Relaxed crystal structures

Cs2CuSbO4 (P21/m), relaxed in r2SCAN:
{"group": "P2_1/m", "cell": {"a": 6.536, "b": 6.447, "c": 8.87, "beta": 102.58}, "sites": [["Cu", "2a", 0, 0, 0], ["Sb", "2e", 0.2355, 0.25, 0.2698], ["O", "4f", 0.0649, 0.009, 0.2094], ["O", "2e", 0.4728, 0.25, 0.1849], ["O", "2e", 0.2955, 0.25, 0.4859], ["Cs", "2e", 0.5909, 0.75, 0.1683], ["Cs", "2e", 0.1986, 0.75, 0.5105]]}

Cs3Cu3Sb2O8 (R-3m), relaxed in r2SCAN:
{"group": "R-3m", "cell": {"a": 6.612, "c": 26.952}, "sites": [["Cu", "9e", 0.5, 0, 0], ["Cs", "3b", 0, 0, 0.5], ["Cs", "6c", 0, 0, 0.0727], ["Sb", "6c", 0, 0, 0.2412], ["O", "6c", 0, 0, 0.173], ["O", "18h", 0.5105, 0.4895, 0.0673]]}

CsRb2Cu3(AsO4)2 (R-3m), relaxed in r2SCAN:
{"group": "R-3m", "cell": {"a": 6.135, "c": 26.675}, "sites": [["Cu", "9e", 0.5, 0, 0], ["Cs", "3b", 0, 0, 0.5], ["Rb", "6c", 0, 0, 0.0813], ["As", "6c", 0, 0, 0.2424], ["O", "6c", 0, 0, 0.1807], ["O", "18h", 0.5153, 0.4847, 0.0683]]}

Cs4Rb8Cu12SbO4(AsO4)7 (R3m), relaxed in r2SCAN:
{"group": "R3m", "cell": {"a": 12.354, "c": 26.619}, "sites": [["Cs", "3a", 0, 0, 0.5], ["Cs", "9b", 0.4983, 0.5017, 0.4998], ["Rb", "3a", 0, 0, 0.0746], ["Rb", "9b", 0.4995, 0.5005, 0.0818], ["Rb", "3a", 0, 0, 0.9194], ["Rb", "9b", 0.5033, 0.4967, 0.9205], ["Sb", "3a", 0, 0, 0.2406], ["As", "9b", 0.5004, 0.4996, 0.2433], ["As", "3a", 0, 0, 0.7582], ["As", "9b", 0.4994, 0.5006, 0.7592], ["Cu", "9b", 0.2445, 0.7555, 0.0005], ["Cu", "9b", 0.7501, 0.2499, 0.0006], ["Cu", "18c", 0.2502, 0.2507, 0.0012], ["O", "3a", 0, 0, 0.1717], ["O", "9b", 0.5008, 0.4992, 0.1815], ["O", "3a", 0, 0, 0.82], ["O", "9b", 0.5003, 0.4997, 0.821], ["O", "9b", 0.7419, 0.2581, 0.0689], ["O", "9b", 0.241, 0.759, 0.0693], ["O", "18c", 0.2417, 0.2575, 0.0697], ["O", "9b", 0.25, 0.75, 0.9324], ["O", "9b", 0.7582, 0.2418, 0.9322], ["O", "18c", 0.7583, 0.7421, 0.9328]]}

CsRb2Cu3V2O8 (R-3m), relaxed in r2SCAN:
{"group": "R-3m", "cell": {"a": 6.173, "c": 26.279}, "sites": [["Cu", "9e", 0.5, 0, 0], ["Cs", "3b", 0, 0, 0.5], ["Rb", "6c", 0, 0, 0.0785], ["V", "6c", 0, 0, 0.2436], ["O", "6c", 0, 0, 0.181], ["O", "18h", 0.5116, 0.4884, 0.0686]]}

Cs4Rb8Cu12V7SbO32 (R3m), relaxed in r2SCAN:
{"group": "R3m", "cell": {"a": 12.408, "c": 26.303}, "sites": [["Cs", "3a", 0, 0, 0.5], ["Cs", "9b", 0.4978, 0.5022, 0.499], ["Rb", "3a", 0, 0, 0.073], ["Rb", "9b", 0.4994, 0.5006, 0.0794], ["Rb", "3a", 0, 0, 0.9212], ["Rb", "9b", 0.5037, 0.4963, 0.9228], ["Sb", "3a", 0, 0, 0.2402], ["V", "9b", 0.5008, 0.4992, 0.2445], ["V", "3a", 0, 0, 0.7562], ["V", "9b", 0.4997, 0.5003, 0.758], ["Cu", "9b", 0.2459, 0.7541, 0.0015], ["Cu", "9b", 0.7502, 0.2498, 0.0001], ["Cu", "18c", 0.2498, 0.2513, 0.0011], ["O", "3a", 0, 0, 0.1705], ["O", "9b", 0.5018, 0.4982, 0.1819], ["O", "3a", 0, 0, 0.8188], ["O", "9b", 0.5001, 0.4999, 0.8206], ["O", "9b", 0.7439, 0.2561, 0.0686], ["O", "9b", 0.2435, 0.7565, 0.0702], ["O", "18c", 0.2444, 0.2568, 0.0697], ["O", "9b", 0.2505, 0.7495, 0.9325], ["O", "9b", 0.7566, 0.2434, 0.9316], ["O", "18c", 0.7568, 0.7448, 0.9326]]}

Cs5Rb10Cu15SbO4(AsO4)9 (Cm), relaxed in r2SCAN:
{"group": "Cm", "cell": {"a": 10.681, "b": 30.849, "c": 9.566, "beta": 111.84}, "sites": [["Cs", "2a", 0.5, 0, 0.5], ["Cs", "4b", 0.4996, 0.2004, 0.5053], ["Cs", "4b", 0.4969, 0.3987, 0.5024], ["Rb", "2a", 0.0753, 0, 0.2259], ["Rb", "4b", 0.0801, 0.2004, 0.2496], ["Rb", "4b", 0.08, 0.4002, 0.2487], ["Rb", "2a", 0.9105, 0, 0.7624], ["Rb", "4b", 0.9192, 0.2, 0.7626], ["Rb", "4b", 0.9217, 0.3975, 0.7638], ["Sb", "2a", 0.2391, 0, 0.7236], ["As", "4b", 0.2417, 0.2008, 0.7334], ["As", "4b", 0.242, 0.3994, 0.7327], ["As", "2a", 0.7597, 0, 0.2794], ["As", "4b", 0.7565, 0.1999, 0.2789], ["As", "4b", 0.757, 0.3991, 0.28], ["Cu", "2a", 0.5106, 0, 0.0026], ["Cu", "4b", 0.4991, 0.2005, 0.0063], ["Cu", "4b", 0.4999, 0.3989, 0.0061], ["Cu", "4b", 0.2435, 0.0541, 0.0027], ["Cu", "4b", 0.25, 0.151, 0.0075], ["Cu", "4b", 0.2491, 0.2505, 0.0061], ["Cu", "4b", 0.2489, 0.3495, 0.0051], ["Cu", "4b", 0.2497, 0.4495, 0.0063], ["O", "2a", 0.1704, 0, 0.5171], ["O", "4b", 0.1798, 0.2007, 0.5482], ["O", "4b", 0.1803, 0.3997, 0.5475], ["O", "2a", 0.8185, 0, 0.4646], ["O", "4b", 0.8187, 0.1997, 0.4641], ["O", "4b", 0.8194, 0.3994, 0.4653], ["O", "2a", 0.5862, 0, 0.2086], ["O", "4b", 0.5832, 0.2, 0.2113], ["O", "4b", 0.5837, 0.3988, 0.2114], ["O", "4b", 0.3088, 0.0562, 0.2088], ["O", "4b", 0.3099, 0.1462, 0.2128], ["O", "4b", 0.3093, 0.2549, 0.2113], ["O", "4b", 0.3087, 0.3452, 0.2101], ["O", "4b", 0.3121, 0.4548, 0.2115], ["O", "2a", 0.4311, 0, 0.7985], ["O", "4b", 0.4151, 0.2008, 0.8011], ["O", "4b", 0.4151, 0.399, 0.801], ["O", "4b", 0.1806, 0.0501, 0.7987], ["O", "4b", 0.1895, 0.1558, 0.8023], ["O", "4b", 0.1893, 0.2461, 0.801], ["O", "4b", 0.1884, 0.3542, 0.7999], ["O", "4b", 0.1898, 0.4445, 0.8013]]}
